Relaxed structures: Fm-3m NaF(100) on P4/mmm K2PdCl4(111)

12 cells of NaF(100) on 2 of K2PdCl4(111), with [011] along [1-10]; the film is strained by +2.7% and −0.9% in the plane and −0.1% along its normal. The learned potential PET-MAD placed the film on the substrate, for up to three pairs of terminations. DFT then relaxed up to 6 Å on each side of the interface, with the rest of the substrate held and the rest of the film rigid, and the same atoms of each slab alone.

The interface (48 Cl, 96 F, 24 K, 96 Na and 12 Pd atoms), relaxed in r2SCAN+rVV10:
276
Lattice="6.0781 7.8215 0 -10.0648 7.8215 0 0 0 50.4" pbc="T T F"
Cl -3.565 9.039 7.078
Cl 4.507 9.039 7.078
Cl 1.327 1.905 8.462
K -1.139 3.882 8.543
Cl -3.518 6.061 8.471
Cl 4.553 6.061 8.471
Pd -2.113 7.912 8.477
Pd 5.958 7.912 8.477
K -6.036 7.962 8.541
K 2.035 7.962 8.541
Cl -0.667 9.726 8.462
K -3.133 11.703 8.543
Cl -8.674 6.741 9.814
Cl -0.602 6.741 9.814
Cl -5.534 10.571 10.211
Cl 2.537 10.571 10.211
Pd -2.099 1.633 11.642
Cl -0.672 3.462 11.636
K -3.073 5.561 11.62
Cl -5.514 7.62 11.637
Cl 2.558 7.62 11.637
K -8.143 9.424 11.615
K -0.071 9.424 11.615
Pd -4.093 9.455 11.642
Cl -2.666 11.284 11.636
K -5.066 13.382 11.62
Cl -0.671 0.521 13.088
Cl -2.664 8.343 13.088
Cl -5.505 4.278 13.291
Cl 2.566 4.278 13.291
Pd -4.085 3.174 14.748
K -0.049 3.174 14.748
Cl -2.664 5.002 14.748
K -5.082 7.085 14.748
K 2.99 7.085 14.748
Cl -7.499 9.168 14.748
Cl 0.573 9.168 14.748
Pd -6.078 10.996 14.748
K -2.042 10.996 14.748
Cl -4.658 12.824 14.748
Cl -2.664 2.07 16.205
Cl -4.658 9.892 16.205
Cl -7.499 5.827 16.408
Cl 0.573 5.827 16.408
Cl 0.573 2.895 17.865
Pd -6.078 4.723 17.865
K -2.042 4.723 17.865
Pd 1.993 4.723 17.865
Cl -4.658 6.551 17.865
Cl 3.414 6.551 17.865
K -7.075 8.634 17.865
K 0.997 8.634 17.865
Cl -1.421 10.717 17.865
K -4.036 12.545 17.865
Cl -4.658 3.619 19.323
Cl -6.651 11.441 19.323
Cl -9.492 7.376 19.525
Cl -1.421 7.376 19.525
Cl -6.647 8.13 20.95
K 0.947 2.375 20.96
Cl -1.45 4.452 21.013
Pd -8.044 6.277 20.96
K -4.021 6.318 20.964
Pd -0.001 6.264 20.987
K 4.025 6.271 20.959
Cl 1.423 8.087 20.992
K -0.987 10.186 20.958
Cl -3.387 12.275 20.997
Cl -6.568 5.155 22.346
Cl 1.447 5.13 22.388
Cl 4.472 8.997 22.667
Cl -3.48 9.094 22.669
Pd -0.012 0.036 23.91
Pd -1.993 7.836 23.938
K -5.995 8.03 23.973
Cl -0.521 9.631 24.03
Cl -5.369 13.801 24.006
Cl 1.313 1.94 24.067
K -1.219 3.798 24.14
Cl -3.528 6.103 24.121
K 2.099 7.781 24.195
K -2.874 11.73 24.186
Cl -8.41 6.695 24.925
Cl -0.472 6.529 25.023
F -1.498 2.834 27.041
F 2.546 8.001 27.047
F -4.539 9.298 27.194
F -2.505 11.858 27.16
Na 0.813 3.084 27.311
Na 2.82 5.682 27.335
Na -4.23 6.988 27.325
Na 4.866 8.298 27.263
Na -2.208 9.592 27.324
Na 2.293 10.3 27.322
Na -0.192 12.236 27.32
F -3.996 4.716 27.365
Na -1.727 5.154 27.356
F -6.482 6.697 27.379
Na 0.236 7.671 27.389
Na -6.832 8.958 27.388
F 0.055 9.96 27.402
F -7.003 11.234 27.351
Na -4.784 11.591 27.363
F -5.005 13.852 27.438
F 0.586 5.336 27.452
F -2.037 7.386 27.504
F -9.07 8.666 27.471
Na -2.748 14.201 27.457
Na -1.486 2.793 29.572
F 0.762 3.101 29.634
Na -4.018 4.741 29.621
F -1.741 5.05 29.635
F 2.805 5.732 29.632
Na -6.518 6.694 29.644
F -4.263 7.021 29.643
F 0.305 7.676 29.647
Na 2.556 7.992 29.591
F 4.796 8.343 29.584
F -6.769 8.976 29.647
Na -4.504 9.287 29.587
F -2.244 9.645 29.624
Na 0.038 9.958 29.638
F 2.336 10.262 29.59
Na -7.03 11.259 29.626
F -4.74 11.569 29.621
Na -2.478 11.896 29.607
F -0.222 12.233 29.617
Na 0.535 5.381 29.661
Na -1.992 7.351 29.688
Na -9.056 8.65 29.674
Na -5 13.868 29.66
F -2.718 14.169 29.675
F -1.497 2.781 31.897
Na 0.771 3.109 31.915
F -4.016 4.734 31.908
Na -1.744 5.057 31.914
F 0.529 5.391 31.926
Na 2.799 5.72 31.916
F -6.529 6.694 31.923
Na -4.261 7.021 31.917
F -1.983 7.346 31.932
Na 0.292 7.675 31.921
F 2.559 8 31.901
Na 4.819 8.331 31.903
F -9.051 8.647 31.927
Na -6.769 8.977 31.916
F -4.501 9.3 31.905
Na -2.236 9.632 31.912
F 0.043 9.956 31.912
Na 2.317 10.277 31.898
F -7.021 11.261 31.911
Na -4.747 11.577 31.907
F -2.478 11.905 31.91
Na -0.21 12.236 31.909
F -4.995 13.868 31.921
Na -2.719 14.183 31.931
Na -1.497 2.784 34.196
F 0.775 3.11 34.196
Na -4.013 4.739 34.196
F -1.742 5.065 34.196
Na 0.529 5.391 34.196
F 2.801 5.717 34.196
Na -6.529 6.695 34.196
F -4.258 7.021 34.196
Na -1.987 7.346 34.196
F 0.284 7.672 34.196
Na 2.555 7.998 34.196
F 4.827 8.324 34.196
Na -9.045 8.65 34.196
F -6.774 8.976 34.196
Na -4.503 9.302 34.196
F -2.232 9.628 34.196
Na 0.039 9.954 34.196
F 2.31 10.28 34.196
Na -7.019 11.257 34.196
F -4.748 11.583 34.196
Na -2.477 11.909 34.196
F -0.206 12.235 34.196
Na -4.993 13.864 34.196
F -2.722 14.19 34.196
F -1.497 2.784 36.467
Na 0.775 3.11 36.467
F -4.013 4.739 36.467
Na -1.742 5.065 36.467
F 0.529 5.391 36.467
Na 2.801 5.717 36.467
F -6.529 6.695 36.467
Na -4.258 7.021 36.467
F -1.987 7.346 36.467
Na 0.284 7.672 36.467
F 2.555 7.998 36.467
Na 4.827 8.324 36.467
F -9.045 8.65 36.467
Na -6.774 8.976 36.467
F -4.503 9.302 36.467
Na -2.232 9.628 36.467
F 0.039 9.954 36.467
Na 2.31 10.28 36.467
F -7.019 11.257 36.467
Na -4.748 11.583 36.467
F -2.477 11.909 36.467
Na -0.206 12.235 36.467
F -4.993 13.864 36.467
Na -2.722 14.19 36.467
Na -1.497 2.784 38.738
F 0.775 3.11 38.738
Na -4.013 4.739 38.738
F -1.742 5.065 38.738
Na 0.529 5.391 38.738
F 2.801 5.717 38.738
Na -6.529 6.695 38.738
F -4.258 7.021 38.738
Na -1.987 7.346 38.738
F 0.284 7.672 38.738
Na 2.555 7.998 38.738
F 4.827 8.324 38.738
Na -9.045 8.65 38.738
F -6.774 8.976 38.738
Na -4.503 9.302 38.738
F -2.232 9.628 38.738
Na 0.039 9.954 38.738
F 2.31 10.28 38.738
Na -7.019 11.257 38.738
F -4.748 11.583 38.738
Na -2.477 11.909 38.738
F -0.206 12.235 38.738
Na -4.993 13.864 38.738
F -2.722 14.19 38.738
F -1.491 2.788 41.02
Na 0.78 3.114 41.025
F -4.007 4.743 41.02
Na -1.736 5.069 41.025
F 0.535 5.395 41.02
Na 2.806 5.721 41.025
F -6.523 6.698 41.02
Na -4.252 7.024 41.025
F -1.981 7.35 41.02
Na 0.29 7.676 41.025
F 2.561 8.002 41.02
Na 4.832 8.328 41.025
F -9.039 8.654 41.02
Na -6.769 8.98 41.025
F -4.497 9.306 41.02
Na -2.226 9.631 41.025
F 0.045 9.957 41.02
Na 2.316 10.283 41.025
F -7.013 11.261 41.02
Na -4.743 11.587 41.025
F -2.471 11.913 41.02
Na -0.2 12.239 41.025
F -4.987 13.868 41.02
Na -2.717 14.194 41.025
Na -1.497 2.783 43.294
F 0.775 3.11 43.326
Na -4.014 4.739 43.294
F -1.742 5.066 43.326
Na 0.529 5.391 43.294
F 2.801 5.717 43.326
Na -6.53 6.694 43.294
F -4.258 7.021 43.326
Na -1.988 7.346 43.294
F 0.284 7.673 43.326
Na 2.555 7.998 43.294
F 4.827 8.325 43.326
Na -9.046 8.649 43.294
F -6.774 8.976 43.326
Na -4.504 9.301 43.294
F -2.232 9.628 43.326
Na 0.039 9.953 43.294
F 2.311 10.28 43.326
Na -7.02 11.257 43.294
F -4.748 11.584 43.326
Na -2.478 11.908 43.294
F -0.206 12.235 43.326
Na -4.994 13.864 43.294
F -2.722 14.191 43.326

The strained slab of Fm-3m NaF(100) alone (96 F and 96 Na atoms), relaxed in r2SCAN+rVV10:
192
Lattice="6.0781 7.8215 0 -10.0648 7.8215 0 0 0 30.24" pbc="T T F"
F -1.496 2.787 7.134
F -4.013 4.742 7.134
Na -1.742 5.068 7.149
F 0.529 5.395 7.133
F -6.529 6.697 7.134
F -1.987 7.349 7.133
F 2.555 8.001 7.135
F -9.046 8.653 7.134
F -4.504 9.305 7.134
Na -2.234 9.63 7.15
F 0.039 9.956 7.135
F -7.02 11.26 7.134
F -2.478 11.912 7.134
F -4.993 13.867 7.133
Na -2.722 14.193 7.149
Na 0.774 3.113 7.15
Na 2.8 5.72 7.151
Na -4.258 7.023 7.151
Na 0.284 7.675 7.151
Na 4.826 8.327 7.151
Na -6.775 8.98 7.15
Na 2.31 10.282 7.151
Na -4.75 11.586 7.15
Na -0.206 12.237 7.15
Na -1.498 2.787 9.424
F 0.774 3.113 9.427
Na -4.013 4.743 9.424
F -1.742 5.069 9.427
Na 0.529 5.394 9.424
F 2.8 5.72 9.427
Na -6.53 6.697 9.424
F -4.258 7.024 9.427
Na -1.987 7.349 9.423
F 0.284 7.675 9.427
Na 2.555 8 9.425
F 4.826 8.327 9.427
Na -9.047 8.652 9.423
F -6.775 8.979 9.427
Na -4.505 9.304 9.424
F -2.233 9.63 9.427
Na 0.038 9.956 9.424
F 2.311 10.283 9.427
Na -7.02 11.259 9.424
F -4.749 11.586 9.427
Na -2.479 11.911 9.423
F -0.206 12.237 9.428
Na -4.992 13.867 9.422
F -2.722 14.193 9.427
F -1.496 2.787 11.71
Na 0.775 3.112 11.71
F -4.012 4.742 11.71
Na -1.741 5.068 11.71
F 0.531 5.393 11.71
Na 2.803 5.718 11.709
F -6.528 6.697 11.709
Na -4.257 7.023 11.71
F -1.986 7.349 11.71
Na 0.285 7.674 11.711
F 2.556 8.001 11.71
Na 4.827 8.326 11.711
F -9.045 8.653 11.71
Na -6.774 8.978 11.71
F -4.503 9.305 11.71
Na -2.232 9.63 11.711
F 0.04 9.956 11.71
Na 2.31 10.283 11.71
F -7.019 11.26 11.71
Na -4.749 11.588 11.71
F -2.477 11.912 11.709
Na -0.206 12.237 11.71
F -4.992 13.867 11.71
Na -2.721 14.193 11.71
Na -1.495 2.787 13.992
F 0.776 3.113 13.992
Na -4.011 4.742 13.992
F -1.74 5.068 13.992
Na 0.531 5.394 13.992
F 2.802 5.72 13.992
Na -6.527 6.697 13.992
F -4.256 7.023 13.992
Na -1.985 7.349 13.992
F 0.286 7.675 13.992
Na 2.557 8.001 13.992
F 4.828 8.327 13.992
Na -9.044 8.653 13.992
F -6.772 8.979 13.992
Na -4.501 9.305 13.992
F -2.23 9.631 13.992
Na 0.041 9.956 13.992
F 2.312 10.282 13.992
Na -7.018 11.26 13.992
F -4.746 11.586 13.992
Na -2.475 11.912 13.992
F -0.204 12.238 13.992
Na -4.992 13.867 13.992
F -2.72 14.193 13.992
F -1.495 2.787 16.263
Na 0.776 3.113 16.263
F -4.011 4.742 16.263
Na -1.74 5.068 16.263
F 0.531 5.394 16.263
Na 2.802 5.72 16.263
F -6.527 6.697 16.263
Na -4.256 7.023 16.263
F -1.985 7.349 16.263
Na 0.286 7.675 16.263
F 2.557 8.001 16.263
Na 4.828 8.327 16.263
F -9.044 8.653 16.263
Na -6.772 8.979 16.263
F -4.501 9.305 16.263
Na -2.23 9.631 16.263
F 0.041 9.956 16.263
Na 2.312 10.282 16.263
F -7.018 11.26 16.263
Na -4.746 11.586 16.263
F -2.475 11.912 16.263
Na -0.204 12.238 16.263
F -4.992 13.867 16.263
Na -2.72 14.193 16.263
Na -1.495 2.787 18.534
F 0.776 3.113 18.534
Na -4.011 4.742 18.534
F -1.74 5.068 18.534
Na 0.531 5.394 18.534
F 2.802 5.72 18.534
Na -6.527 6.697 18.534
F -4.256 7.023 18.534
Na -1.985 7.349 18.534
F 0.286 7.675 18.534
Na 2.557 8.001 18.534
F 4.828 8.327 18.534
Na -9.044 8.653 18.534
F -6.772 8.979 18.534
Na -4.501 9.305 18.534
F -2.23 9.631 18.534
Na 0.041 9.956 18.534
F 2.312 10.282 18.534
Na -7.018 11.26 18.534
F -4.746 11.586 18.534
Na -2.475 11.912 18.534
F -0.204 12.238 18.534
Na -4.992 13.867 18.534
F -2.72 14.193 18.534
F -1.489 2.791 20.816
Na 0.782 3.116 20.821
F -4.005 4.746 20.816
Na -1.735 5.072 20.821
F 0.537 5.398 20.816
Na 2.808 5.723 20.821
F -6.521 6.701 20.816
Na -4.251 7.027 20.821
F -1.979 7.353 20.816
Na 0.291 7.679 20.821
F 2.563 8.005 20.816
Na 4.834 8.331 20.821
F -9.038 8.657 20.816
Na -6.767 8.982 20.821
F -4.495 9.308 20.816
Na -2.225 9.634 20.821
F 0.047 9.96 20.816
Na 2.317 10.286 20.821
F -7.012 11.264 20.816
Na -4.741 11.59 20.821
F -2.469 11.915 20.816
Na -0.199 12.241 20.821
F -4.986 13.871 20.816
Na -2.715 14.197 20.821
Na -1.496 2.786 23.09
F 0.776 3.113 23.122
Na -4.012 4.742 23.09
F -1.74 5.068 23.122
Na 0.53 5.393 23.09
F 2.802 5.72 23.122
Na -6.528 6.697 23.09
F -4.256 7.024 23.122
Na -1.986 7.349 23.09
F 0.286 7.676 23.122
Na 2.556 8 23.09
F 4.828 8.327 23.122
Na -9.044 8.652 23.09
F -6.772 8.979 23.122
Na -4.502 9.304 23.09
F -2.23 9.631 23.122
Na 0.04 9.956 23.09
F 2.312 10.283 23.122
Na -7.018 11.259 23.09
F -4.746 11.586 23.122
Na -2.476 11.911 23.09
F -0.204 12.238 23.122
Na -4.992 13.867 23.09
F -2.72 14.193 23.122
